Relaxed structures: amorphous SiO2/HfO2 with an oxide layer of 75% Pm and 25% Nb

Each slab has the added oxide between SiO2 below and HfO2 above. Learned potentials melted, quenched and relaxed it. DFT then relaxed only its middle, for up to 12 steps.

A slab (Hf24Nb2O110Pm6Si24), relaxed in r2SCAN:
166
Lattice="10.5 0 0 0 10.5 0 0 0 29" pbc="T T F"
O 3.696 0.195 5.001
O 1.957 2.213 5.038
O 0.95 10.071 5.087
O 6.264 9.827 5.201
O 7.103 7.134 5.374
O 8.821 9.131 5.384
Si 2.177 0.62 5.461
O 6.562 4.452 5.469
O 9.173 5.46 5.464
O 1.336 4.87 5.555
O 0.394 7.495 5.715
O 3.919 3.954 5.813
Si 7.304 8.705 5.829
Si 5.102 0.3 5.857
Si 2.313 3.588 5.905
Si 7.601 5.665 5.911
Si 10.387 9.056 5.872
O 5.554 1.892 5.977
Si 0.138 5.901 6.065
Si 5.445 3.518 6.271
O 2.238 0.575 7.069
O 4.855 10.169 7.341
O 6.982 8.707 7.442
O 10.259 9.547 7.414
O 2.057 3.175 7.452
O 7.612 5.646 7.533
O 0.058 5.784 7.68
O 5.776 3.847 7.861
Si 1.889 1.726 8.137
O 4.657 7.613 8.246
Si 5.565 8.991 8.207
O 0.335 1.472 8.533
O 2.045 7.292 8.616
Si 6.919 4.729 8.665
Si 10.296 10.442 8.743
Si 0.785 6.348 9.038
Si 3.425 7.781 9.272
O 2.793 1.414 9.44
O 1.085 9.856 9.549
O 7.92 3.934 9.65
O 5.943 5.546 9.674
O 6.007 9.445 9.669
O 1.438 5.049 9.79
O 3.461 9.311 9.792
O 9.174 9.825 9.785
O 10.3 7.287 9.972
Si 2.437 10.48 10.132
O 3.835 6.964 10.589
Si 9.635 8.564 10.773
Si 4.909 5.801 10.866
O 3.852 4.573 11.22
Si 2.168 4.663 11.203
Si 8.06 3.77 11.288
O 8.214 7.914 11.402
O 9.424 2.942 11.508
O 2.238 0.223 11.691
O 1.528 3.293 11.798
Pm 6.113 9.348 11.823
O 8.404 5.289 11.939
O 5.952 6.532 11.945
O 0.047 9.148 12.024
O 6.764 3.295 12.081
O 1.762 5.921 12.125
Si 7.576 6.637 12.249
Si 0.15 2.788 12.575
O 7.66 0.183 12.734
Si 1.014 10.319 12.669
O 0.236 1.197 12.937
O 4.238 9.434 12.947
O 7.625 6.988 13.802
O 10.361 3.603 13.919
Nb 1.831 6.187 13.991
O 1.79 9.821 14.046
Pm 5.747 2.753 14.067
O 0.057 6.8 14.236
O 3.325 7.27 14.245
Si 3.495 9.928 14.248
Si 7.723 0.072 14.329
O 4.077 0.931 14.637
O 2.408 4.577 14.594
Pm 8.911 5.129 14.711
O 6.512 9.501 14.676
O 7.423 1.549 14.995
O 6.749 4.395 15.216
O 8.977 10.048 15.243
Hf 6.847 7.831 15.672
O 3.698 9.288 15.793
O 5.333 6.53 15.905
Pm 10.442 8.42 15.977
O 1.75 6.768 16.146
O 8.593 7.027 16.249
O 4.763 2.887 16.307
Nb 3.552 7.255 16.267
Pm 1.649 3.923 16.649
Hf 4.281 0.939 16.726
O 9.942 4.763 16.759
O 2.371 1.74 16.866
Hf 5.662 4.554 16.974
Pm 8.505 1.41 17.101
O 3.603 5.326 17.241
O 6.201 0.722 17.519
O 6.525 8.483 17.475
O 7.149 3.301 17.765
O 10.309 10.166 17.797
O 0.022 2.396 17.961
Hf 9.028 5.941 18.089
O 10.357 7.496 18.104
O 3.536 7.806 18.055
O 7 5.952 18.214
O 3.394 0.014 18.38
Hf 1.45 0.764 18.401
O 1.629 4.507 19.02
O 5.075 4.394 19.124
Hf 3.39 5.65 19.304
Hf 6.702 7.783 19.283
O 8.127 9.533 19.355
Hf 6.57 0.397 19.466
O 8.899 4.425 19.519
Hf 10.035 8.838 19.499
Hf 0.128 3.411 19.671
Hf 6.878 3.623 19.693
Hf 3.335 8.898 19.744
O 1.421 9.6 19.726
O 8.231 1.811 19.836
O 8.64 7.155 19.944
O 5.365 9.358 19.866
O 1.467 1.879 20.036
O 5.484 1.96 20.027
O 4.952 6.915 20.008
O 2.081 7.069 20.025
O 3.38 0.227 21.606
O 6.885 0.227 21.607
O 10.383 0.227 21.608
O 3.388 5.478 21.607
O 6.889 5.477 21.603
O 10.385 5.476 21.605
O 3.388 2.754 21.806
O 6.89 2.756 21.803
O 10.388 2.755 21.805
O 3.388 8.006 21.801
O 6.886 8.005 21.798
O 10.388 8.004 21.801
Hf 1.637 1.643 22.092
Hf 5.14 1.645 22.091
Hf 8.638 1.642 22.093
Hf 1.638 6.894 22.088
Hf 5.137 6.893 22.086
Hf 8.637 6.893 22.086
Hf 3.389 4.229 23.193
Hf 6.89 4.232 23.191
Hf 10.388 4.229 23.193
Hf 3.386 9.48 23.191
Hf 6.886 9.477 23.19
Hf 10.385 9.479 23.191
O 1.635 0.274 23.565
O 5.134 0.275 23.563
O 8.636 0.275 23.567
O 1.637 3.082 23.62
O 5.141 3.085 23.617
O 8.638 3.086 23.617
O 1.638 5.524 23.561
O 5.14 5.525 23.56
O 8.637 5.528 23.564
O 1.636 8.334 23.613
O 5.137 8.333 23.614
O 8.634 8.334 23.61

A slab (Hf24Nb2O110Pm6Si24), relaxed in r2SCAN:
166
Lattice="10.5 0 0 0 10.5 0 0 0 30" pbc="T T F"
O 8.274 3.358 5.43
O 6.327 1.685 5.511
O 5.627 4.313 5.745
O 10.084 5.055 5.839
O 4.597 10.316 5.871
O 1.891 0.118 5.97
Si 6.782 3.162 6.002
O 0.167 2.249 6.144
Si 9.652 3.538 6.286
O 1.067 7.062 6.292
O 9.02 7.674 6.311
O 9.786 10.264 6.271
Si 5.993 0.391 6.439
O 7.184 9.766 6.373
O 3.271 8.268 6.511
O 3.303 5.57 6.586
Si 10.114 6.482 6.649
Si 3.222 9.884 6.591
Si 0.534 0.724 6.674
Si 8.67 9.215 6.802
Si 4.653 4.762 7.011
Si 2.508 6.942 7.003
O 6.888 3.154 7.63
O 4.352 3.371 7.847
O 9.363 3.619 7.869
O 5.704 0.952 7.963
O 5.41 5.811 7.977
O 3.261 10.345 8.143
O 9.987 6.098 8.241
O 0.81 0.624 8.303
Si 5.638 2.513 8.436
O 8.748 9.251 8.423
O 2.224 7.022 8.596
Si 9.175 4.836 8.908
O 6.569 7.898 8.921
Si 2.168 0.381 9.193
O 7.698 5.417 9.172
Si 6.348 6.304 9.177
Si 7.864 8.659 9.619
O 1.829 9.426 9.939
O 5.722 2.713 10.04
Si 2.139 7.847 10.008
O 2.35 1.508 10.294
O 9.835 4.918 10.4
O 8.771 7.588 10.512
O 7.474 9.942 10.485
O 5.646 6.074 10.596
O 0.863 7.193 10.795
O 3.488 7.606 10.864
Si 9.925 6.526 10.961
Si 4.371 6.423 11.541
O 3.412 5.133 11.618
O 10.422 1.79 11.714
Si 5.925 2.568 11.662
Si 1.541 1.597 11.768
O 5.952 0.987 12.034
Si 6.969 10.213 12.017
O 7.277 3.23 12.245
O 2.04 3.04 12.328
O 6.11 8.89 12.352
O 9.752 6.097 12.504
O 1.787 0.284 12.629
O 4.717 3.126 12.638
Pm 9.438 3.582 12.663
Si 3.285 3.982 12.763
O 4.969 6.742 13.008
O 8.182 10.464 12.999
Pm 10.315 9.892 13.212
O 7.602 7.017 13.499
Si 6.154 7.752 13.503
Si 9.113 6.646 13.963
O 2.939 4.585 14.177
O 10.013 7.88 14.449
O 9.053 2.33 14.569
O 9.218 5.213 14.723
Pm 6.513 2.344 14.916
O 5.882 8.398 14.923
O 1.826 1.973 15.322
O 10.47 10.454 15.359
O 5.902 0.581 15.882
Nb 10.302 1.801 15.866
O 5.09 4.213 15.861
O 3.074 10.104 16.09
Pm 2.647 4.155 16.307
O 7.305 6.266 16.284
Hf 4.946 9.34 16.338
O 0.319 3.697 16.441
Si 2.539 1.062 16.472
O 7.463 3.495 16.745
O 4 7.55 16.733
Hf 9.239 4.975 16.827
Pm 0.473 8.691 16.9
O 3.702 2.034 17.084
Nb 6.188 5.067 17.073
O 9.91 6.723 17.251
O 9.257 1.649 17.368
O 1.272 0.922 17.519
O 2.536 5.623 18.204
O 5.682 9.072 18.284
O 9.377 9.205 18.417
O 7.909 5.28 18.464
O 5.583 6.298 18.524
Pm 7.695 7.592 18.53
Hf 3.652 7.205 18.619
O 2.144 8.612 18.565
O 5.687 3.747 18.669
O 9.542 3.729 18.705
Hf 7.656 2.589 18.786
O 2.216 3.133 18.886
Hf 0.365 2.178 19.027
Hf 4.199 2.292 19.091
O 6.11 1.264 19.267
O 8.891 1.371 19.805
O 3.721 0.536 19.862
Hf 5.596 9.962 20.101
O 0.759 0.596 20.16
Hf 2.114 4.793 20.166
O 0.436 5.885 20.17
Hf 9.418 9.995 20.243
Hf 9.18 5.015 20.314
Hf 5.79 5.104 20.324
Hf 2.171 9.67 20.252
O 3.889 5.928 20.388
O 7.468 9.124 20.486
O 7.467 3.565 20.618
O 7.492 6.283 20.613
O 4.033 8.621 20.592
O 4.076 3.405 20.733
O 0.473 3.375 20.753
O 0.444 8.688 20.784
O 2.232 4.606 22.357
O 5.734 4.61 22.358
O 9.225 4.611 22.359
O 2.232 9.855 22.352
O 5.733 9.858 22.354
O 9.224 9.859 22.353
O 2.236 2.08 22.548
O 2.235 7.329 22.55
O 5.737 2.082 22.553
O 9.235 2.083 22.551
O 5.735 7.331 22.554
O 9.234 7.332 22.551
Hf 0.486 3.195 22.839
Hf 3.986 3.195 22.839
Hf 7.485 3.2 22.842
Hf 0.485 8.443 22.835
Hf 3.987 8.444 22.836
Hf 7.484 8.449 22.839
Hf 2.236 0.608 23.935
Hf 5.736 0.609 23.939
Hf 9.234 0.61 23.938
Hf 2.235 5.858 23.94
Hf 5.736 5.859 23.943
Hf 9.234 5.86 23.942
O 0.484 4.564 24.31
O 3.985 4.564 24.313
O 7.483 4.566 24.321
O 0.483 9.814 24.305
O 3.984 9.813 24.308
O 7.483 9.815 24.315
O 0.487 1.755 24.364
O 3.985 1.754 24.365
O 7.486 1.757 24.366
O 0.486 7.006 24.365
O 3.984 7.006 24.367
O 7.486 7.008 24.368

A slab (Hf24Nb2O110Pm6Si24), relaxed in r2SCAN:
166
Lattice="10.5 0 0 0 10.5 0 0 0 30" pbc="T T F"
O 10.432 10.447 5.271
O 2.629 0.649 5.372
O 0.204 5.222 5.369
O 7.85 9.579 5.394
O 0.784 2.546 5.55
O 2.8 4.302 5.489
O 5.471 4.987 5.601
O 8.093 5.905 5.56
O 9.876 7.841 5.723
O 6.049 7.687 5.753
O 5.212 10.276 5.768
Si 1.084 0.961 5.853
Si 1.238 4.073 5.95
Si 9.383 9.387 5.964
O 4.524 2.376 6.084
Si 6.55 6.152 6.067
Si 9.622 6.257 6.07
Si 4.026 0.804 6.24
Si 4.257 4.004 6.184
Si 6.425 9.243 6.152
O 1.032 0.646 7.44
O 1.184 4.244 7.562
O 9.28 9.691 7.569
O 4.113 4.438 7.741
O 6.723 6.075 7.662
O 9.85 6.064 7.688
O 3.598 0.367 7.774
O 6.734 9.429 7.754
Si 8.024 10.09 8.518
Si 2.177 0.593 8.563
O 7.815 1.216 8.608
Si 0.467 5.274 8.582
O 5.628 2.714 8.888
O 1.689 6.174 9.05
Si 4.734 4.043 9.152
Si 6.692 6.24 9.265
O 2.083 1.995 9.404
Si 6.966 2.153 9.608
O 1.856 10.012 9.689
O 10.272 4.508 9.82
O 5.663 5.144 9.835
O 6.116 7.638 9.794
O 8.098 5.919 9.993
O 8.225 9.482 10.013
O 3.5 7.588 10.132
O 7.942 3.283 10.199
O 3.613 3.856 10.265
Si 2.08 6.87 10.448
Si 8.835 4.594 10.563
Si 2.711 2.618 10.743
O 0.844 7.91 10.677
O 6.406 1.287 10.849
Si 4.898 7.963 10.817
O 4.946 9.582 10.951
Si 1.198 9.434 11.064
O 3.819 1.519 11.338
Si 5.111 0.56 11.457
Si 8.795 9.442 11.536
O 10.266 10.142 11.479
O 2.163 5.917 11.695
O 1.982 3.096 12.074
O 9.11 4.598 12.152
O 5.106 7.219 12.237
O 8.942 7.98 12.262
O 2.252 9.422 12.255
O 7.729 10.147 12.538
O 5.316 0.586 13.091
O 6.417 4.158 13.104
Pm 0.956 5.023 13.196
O 10.236 2.698 13.617
Pm 3.854 2.77 13.601
Hf 5.612 5.851 13.604
Hf 8.266 3.362 13.653
Si 6.829 0.246 13.753
Si 8.755 7.615 13.836
O 2.164 1.137 14.076
O 7.516 1.627 14.138
O 3.905 4.998 14.091
O 7.217 7.194 14.145
O 9.778 6.427 14.289
Pm 2.896 9.383 14.308
Si 0.979 2.152 14.495
O 1.855 6.848 14.699
O 9.226 8.761 14.922
O 6.47 9.752 14.931
O 1.786 3.49 15.028
O 8.294 4.128 15.418
O 4.395 7.976 15.533
O 4.662 2.061 15.586
O 1.068 9.356 15.587
O 5.816 5.891 15.767
Hf 0.352 7.498 15.766
O 0.264 1.544 15.865
Hf 6.316 8.05 15.946
Pm 3.35 5.88 16.217
Nb 9.939 10.293 16.559
Hf 7.32 4.971 16.825
O 8.242 10.44 16.943
O 7.989 6.893 16.983
Nb 4.418 2.4 17.335
O 1.463 6.841 17.332
Hf 1.154 2.567 17.522
O 5.742 3.866 17.586
O 0.014 4.166 17.59
O 2.799 1.296 17.677
O 2.859 3.87 17.651
O 10.226 8.747 17.711
O 6.029 8.122 17.982
O 10.494 0.942 18.166
O 5.46 1.284 18.364
O 8.051 4.57 18.737
O 3.984 5.94 18.845
Hf 7.872 7.576 18.97
Hf 1.067 7.82 19.036
O 2.973 8.615 19.067
O 9.646 6.676 19.296
Hf 9.967 4.67 19.375
Hf 4.727 7.701 19.475
Pm 3.609 0.441 19.691
Hf 9.365 0.359 19.717
Pm 6.471 3.164 19.682
Hf 3.011 4.458 19.71
O 4.031 2.79 19.777
O 1.112 3.045 19.779
O 8.181 9.332 19.805
O 1.338 5.887 19.942
O 8.273 1.945 19.977
O 0.659 9.635 20.103
O 6.595 6.56 20.158
O 5.366 9.584 20.155
O 4.608 4.688 21.523
O 4.658 7.658 21.537
O 9.992 4.422 21.564
O 10.023 0.849 21.689
O 1.984 7.891 21.734
O 4.796 0.926 21.791
O 2.062 4.429 21.794
O 10.055 7.78 21.782
O 2.001 0.773 21.88
Hf 1.161 2.637 22.021
Hf 0.955 6.092 22.04
Hf 5.988 9.586 22.027
O 7.256 4.13 22.084
Hf 0.873 9.588 22.104
Hf 6.197 5.956 22.211
O 7.232 7.982 22.255
O 7.307 0.498 22.679
Hf 3.471 7.864 23.149
Hf 6.108 2.435 23.169
Hf 8.835 4.316 23.267
Hf 3.591 4.565 23.303
Hf 8.893 7.657 23.305
Hf 3.523 0.678 23.401
Hf 9.068 0.978 23.4
O 2.747 2.642 23.472
O 10.332 2.641 23.547
O 10.141 6.068 23.609
O 2.328 6.182 23.638
O 4.82 6.394 23.585
O 4.766 9.401 23.597
O 7.701 6.008 23.728
O 2.217 9.525 23.71
O 9.739 9.552 23.753
O 7.919 2.588 24.109
O 5.279 3.921 24.089
O 5.049 1.368 24.409

A slab (Hf24Nb2O110Pm6Si24), relaxed in r2SCAN:
166
Lattice="10.5 0 0 0 10.5 0 0 0 30" pbc="T T F"
O 8.019 7.15 5.408
O 6.321 9.27 5.514
O 5.318 6.712 5.66
O 4.869 4.063 5.801
O 8.17 0.663 5.864
O 5.598 1.404 6.035
Si 6.573 7.713 5.986
O 0.346 6.641 6.056
O 3.066 2.214 6.213
Si 6.651 0.181 6.3
O 2.818 5.676 6.307
Si 4.449 5.534 6.401
Si 9.285 6.987 6.447
O 0.367 1.914 6.452
Si 4.62 2.615 6.533
O 8.524 3.012 6.633
Si 9.27 1.555 6.729
O 1.88 10.378 6.779
Si 1.857 1.486 7.011
Si 1.638 6.504 7.057
O 9.398 8.479 7.099
O 8.886 5.684 7.329
O 2.342 7.92 7.377
O 6.735 7.722 7.606
Si 8.494 4.187 7.745
O 6.513 10.289 7.898
O 4.791 5.529 7.996
Si 1.972 9.331 8.012
O 9.37 0.597 8.052
O 4.869 2.918 8.135
O 7.057 4.287 8.446
Si 9.541 9.507 8.355
O 1.124 5.967 8.524
O 2.27 1.735 8.598
Si 6.81 8.898 8.716
O 9.59 3.572 8.773
Si 5.484 4.293 8.79
O 0.569 9.319 8.848
O 3.149 9.835 9.004
O 8.326 9.057 9.331
O 5.847 8.55 9.924
O 2.32 4.003 10.036
Si 2.003 2.382 10.058
Si 1.39 5.412 10.064
O 5.292 4.619 10.345
Si 9.83 3.436 10.355
O 0.462 2.268 10.58
Si 2.961 10.082 10.592
O 10.493 4.881 10.755
O 2.855 1.222 10.943
O 1.973 6.652 10.943
O 8.466 3.015 11.084
O 1.677 9.351 11.213
Si 5.517 8.544 11.493
O 4.205 9.571 11.543
Si 5.601 5.308 11.788
O 5.215 6.968 11.884
Si 1.286 7.882 11.916
O 7.189 5.092 12.121
O 10.246 7.599 12.103
O 6.606 9.252 12.428
Si 7.833 3.59 12.503
O 4.655 4.631 12.87
O 6.759 2.68 13.22
O 2.095 7.947 13.31
O 9.146 3.833 13.403
Pm 3.235 0.651 13.523
O 1.886 2.524 13.514
O 1.388 5.206 13.716
Pm 9.671 6.1 13.713
Si 7.436 9.09 13.85
Pm 3.499 6.302 13.954
Pm 10.192 1.542 14.088
O 7.675 7.496 14.057
O 8.623 10.154 14.122
Si 1.68 3.812 14.5
O 1.331 10.406 14.515
O 3.806 9.252 14.759
Pm 5.484 3.498 14.951
O 6.444 9.435 15.14
O 4.455 1.397 15.194
O 3.069 4.197 15.345
O 5.395 5.902 15.341
O 0.446 3.37 15.435
Nb 2.032 8.836 15.516
O 0.282 7.922 15.66
O 9.001 1.535 15.952
O 9.137 5.927 16.014
O 2.748 6.961 16.032
Hf 6.568 7.331 16.036
O 8.404 8.438 16.389
Nb 8.122 10.447 16.417
Hf 4.655 10.284 16.473
Si 9.619 7.353 16.64
O 6.803 3.362 16.766
O 6.524 0.677 17.035
O 2.625 9.74 16.96
Pm 9.38 3.533 17.199
Hf 3.008 5.281 17.185
O 5.287 8.456 17.165
O 6.967 6.697 17.861
O 4.207 3.729 18.061
O 1.316 5.177 18.11
O 8.855 10.343 18.083
O 0.429 2.224 18.185
O 9.831 7.332 18.223
O 4.481 0.911 18.284
Hf 5.886 2.507 18.272
O 4.136 6.127 18.62
O 8.356 4.868 18.977
O 7.844 2.14 19.126
Hf 5.441 7.575 19.086
Hf 8.318 6.885 19.446
O 7.319 8.704 19.66
O 4.086 8.805 19.732
Hf 8.026 0.123 19.942
Hf 0.88 2.023 19.988
Hf 4.272 0.124 20.145
O 5.91 3.574 20.094
Hf 4.116 4.631 20.1
Hf 0.953 5.215 20.138
O 2.345 3.613 20.18
Hf 8.018 3.686 20.442
O 10.098 3.581 20.457
O 6.239 6.35 20.531
O 6.171 0.782 20.573
O 9.729 0.887 20.648
O 2.572 0.969 20.611
O 2.669 6.095 20.683
O 9.808 6.351 20.688
O 0.942 4.923 22.281
O 4.437 4.925 22.284
O 7.946 4.927 22.283
O 0.937 10.174 22.276
O 4.447 10.175 22.277
O 7.941 10.177 22.276
O 0.946 2.203 22.464
O 4.44 2.203 22.469
O 7.943 2.203 22.469
O 0.943 7.449 22.474
O 4.442 7.451 22.471
O 7.94 7.452 22.472
Hf 2.692 1.085 22.755
Hf 6.191 1.086 22.757
Hf 9.693 1.083 22.756
Hf 2.691 6.332 22.766
Hf 6.19 6.335 22.763
Hf 9.691 6.333 22.766
Hf 0.944 3.667 23.862
Hf 4.441 3.668 23.864
Hf 7.945 3.668 23.862
Hf 0.942 8.918 23.86
Hf 4.443 8.92 23.86
Hf 7.941 8.923 23.861
O 2.687 4.959 24.24
O 6.192 4.962 24.234
O 9.696 4.961 24.24
O 2.689 10.209 24.223
O 6.194 10.215 24.232
O 9.691 10.213 24.231
O 2.691 2.515 24.289
O 6.191 2.521 24.285
O 9.695 2.518 24.283
O 2.694 7.769 24.292
O 6.19 7.772 24.289
O 9.69 7.771 24.289

A slab (Hf24Nb2O110Pm6Si24), relaxed in r2SCAN:
166
Lattice="10.5 0 0 0 10.5 0 0 0 30" pbc="T T F"
O 5.676 0.878 5.428
O 5.989 3.707 5.56
O 4.788 8.552 5.643
O 7.83 5.786 5.835
O 5.156 6.067 6.19
Si 5.198 10.013 6.247
Si 5.959 2.256 6.31
Si 6.423 5.077 6.336
O -0.001 6.681 6.282
O 2.629 6.923 6.322
Si 4.192 7.309 6.55
O 2.158 2.069 6.704
O 1.403 4.589 6.699
Si 8.938 6.659 6.69
O 8.448 8.192 6.683
O 8.978 0.225 6.918
O 7.445 2.252 6.933
O 3.774 10.405 6.916
Si 1.363 6.176 7.022
O 10.113 2.678 7.226
O 6.44 9.789 7.268
O 4.737 2.256 7.41
Si 1.163 3.161 7.386
Si 3.377 1.341 7.5
Si 8.837 1.728 7.53
Si 8.029 9.513 7.476
O 6.666 4.734 7.93
O 4.245 7.67 8.147
O 8.926 6.031 8.2
O 1.363 6.406 8.65
O 6.693 7.176 8.771
O 1.645 3.34 8.941
Si 7.486 5.762 8.884
O 2.813 1.052 8.997
O 8.643 1.626 9.138
O 8.263 9.516 9.086
Si 5.213 7.354 9.388
Si 2.545 2.419 9.909
O 4.81 5.832 9.88
Si 8.662 0.258 10.076
Si 1.094 6.189 10.208
O 3.804 3.379 10.288
O 7.726 5.117 10.328
O 10.365 5.203 10.63
O 0.791 7.741 10.561
O 5.07 8.377 10.624
Si 3.888 4.924 10.826
O 9.994 10.12 10.784
O 2.403 5.573 10.936
O 1.781 2.023 11.247
O 7.717 0.764 11.314
Si 8.967 4.78 11.314
Si 0.549 9.066 11.411
O 1.937 9.919 11.634
O 8.826 3.21 11.776
O 6.218 2.819 12.16
Si 7.693 2.107 12.262
O 4.581 4.87 12.303
Si 1.774 0.901 12.414
O 8.746 5.713 12.615
Pm 4.393 9.175 12.583
O 0.185 8.376 12.869
O 2.921 7.634 13.046
O 0.431 0.937 13.229
Si 5.542 3.905 13.154
O 3.169 0.93 13.269
O 7.878 1.719 13.809
Si 1.522 7.769 13.769
O 6.69 4.728 14.008
Si 8.226 5.363 14.106
O 6.226 8.9 14.141
O 4.73 3.29 14.416
O 1.885 3.168 14.606
O 0.885 6.602 14.641
O 1.552 9.106 14.733
O 7.896 6.851 14.775
Pm 10.073 2.165 14.878
O 9.219 4.436 14.91
Nb 3.336 1.935 15.117
Pm 9.522 8.644 15.052
Si 6.541 7.775 15.273
O 4.647 0.658 15.38
O 9.167 0.19 15.646
Pm 6.918 0.578 15.622
O 5.376 6.819 15.745
Pm 1.482 4.861 16.031
O 1.895 0.907 16.072
Pm 5.461 4.532 16.387
O 7.28 8.58 16.518
Nb 1.863 9.606 16.556
O 3.463 8.785 16.733
O 6.955 2.495 16.948
O 3.623 2.906 16.852
O 0.238 3.129 16.888
O 3.49 5.596 16.89
O 0.295 8.432 16.859
Hf 4.006 7.202 17.878
O 5.905 6.272 18.223
O 9.038 6.87 18.532
O 1.525 9.834 18.5
O 1.828 4.398 18.617
O 1.919 7.145 18.606
O 5.41 8.88 18.649
O 8.81 4.241 18.656
Hf 7.255 7.926 18.691
O 8.811 9.364 18.681
Hf 0.089 3.139 18.802
O 5.389 3.749 18.759
Hf 7.331 2.819 18.853
Hf 3.405 2.966 18.878
Hf 0.13 8.178 18.905
O 9.196 1.733 19.231
O 3.938 1.102 19.493
O 1.614 1.986 19.549
O 6.821 1.097 19.777
O 3.896 6.527 19.911
Hf 5.537 5.348 20.121
Hf 1.969 5.719 20.144
Hf 5.311 10.221 20.105
Hf 8.68 0.083 20.187
Hf 2.061 0.164 20.189
Hf 8.955 5.578 20.184
O 7.171 6.629 20.343
O 0.185 6.773 20.448
O 3.595 4.098 20.621
O 0.107 4.219 20.635
O 7.128 9.242 20.643
O 0.134 9.634 20.599
O 7.178 4.04 20.651
O 3.55 9.371 20.711
O 1.878 0.057 22.297
O 5.378 0.061 22.298
O 8.871 0.062 22.298
O 1.879 5.307 22.296
O 5.377 5.31 22.296
O 8.87 5.311 22.297
O 1.883 2.781 22.488
O 5.383 2.784 22.494
O 8.882 2.786 22.494
O 1.884 8.032 22.489
O 5.384 8.034 22.494
O 8.882 8.036 22.494
Hf 0.133 3.898 22.78
Hf 3.633 3.899 22.781
Hf 7.131 3.901 22.783
Hf 0.133 9.148 22.781
Hf 3.634 9.148 22.782
Hf 7.132 9.151 22.785
Hf 1.883 1.312 23.881
Hf 5.383 1.313 23.883
Hf 8.882 1.315 23.883
Hf 1.883 6.561 23.879
Hf 5.383 6.561 23.882
Hf 8.882 6.564 23.882
O 0.13 5.269 24.248
O 0.13 0.019 24.25
O 3.633 0.019 24.253
O 7.128 0.022 24.258
O 0.135 2.46 24.307
O 3.631 2.46 24.308
O 7.134 2.463 24.309
O 3.632 5.268 24.252
O 7.128 5.271 24.255
O 0.135 7.709 24.306
O 3.632 7.71 24.308
O 7.134 7.713 24.31
